Relaxed crystal structures

Zr6TcTe2 (P-62m), relaxed in r2SCAN:
{"group": "P-62m", "cell": {"a": 7.908, "c": 3.619}, "sites": [["Zr", "3f", 0.4052, 0, 0], ["Zr", "3g", 0.7506, 0, 0.5], ["Tc", "1a", 0, 0, 0], ["Te", "2d", "1/3", "2/3", 0.5]]}

ZrRuSi (P-62m), relaxed in r2SCAN:
{"group": "P-62m", "cell": {"a": 6.676, "c": 3.701}, "sites": [["Zr", "3f", 0.4146, 0, 0], ["Ru", "3g", 0.7558, 0, 0.5], ["Si", "1a", 0, 0, 0], ["Si", "2d", "1/3", "2/3", 0.5]]}

ZrRuAs (P-62m), relaxed in r2SCAN:
{"group": "P-62m", "cell": {"a": 6.59, "c": 3.926}, "sites": [["Zr", "3f", 0.4182, 0, 0], ["Ru", "3g", 0.7559, 0, 0.5], ["As", "1a", 0, 0, 0], ["As", "2d", "1/3", "2/3", 0.5]]}

ZrOsP (P-62m), relaxed in r2SCAN:
{"group": "P-62m", "cell": {"a": 6.423, "c": 3.864}, "sites": [["Zr", "3f", 0.4168, 0, 0], ["Os", "3g", 0.7535, 0, 0.5], ["P", "1a", 0, 0, 0], ["P", "2d", "1/3", "2/3", 0.5]]}

ZrMoP (P-62m), relaxed in r2SCAN:
{"group": "P-62m", "cell": {"a": 6.935, "c": 3.448}, "sites": [["Zr", "3f", 0.4035, 0, 0], ["Mo", "3g", 0.7485, 0, 0.5], ["P", "1a", 0, 0, 0], ["P", "2d", "1/3", "2/3", 0.5]]}

Zr3Ru3As2P (P-62m), relaxed in r2SCAN:
{"group": "P-62m", "cell": {"a": 6.597, "c": 3.818}, "sites": [["Zr", "3f", 0.4087, 0, 0], ["Ru", "3g", 0.7623, 0, 0.5], ["P", "1a", 0, 0, 0], ["As", "2d", "1/3", "2/3", 0.5]]}

Zr3Ru3SiP2 (P-62m), relaxed in r2SCAN:
{"group": "P-62m", "cell": {"a": 6.481, "c": 3.813}, "sites": [["Zr", "3f", 0.4243, 0, 0], ["Ru", "3g", 0.7538, 0, 0.5], ["Si", "1a", 0, 0, 0], ["P", "2d", "1/3", "2/3", 0.5]]}

ZrRhSi (P-62m), relaxed in r2SCAN:
{"group": "P-62m", "cell": {"a": 6.491, "c": 3.934}, "sites": [["Zr", "3f", 0.4266, 0, 0], ["Rh", "3g", 0.7537, 0, 0.5], ["Si", "1a", 0, 0, 0], ["Si", "2d", "1/3", "2/3", 0.5]]}
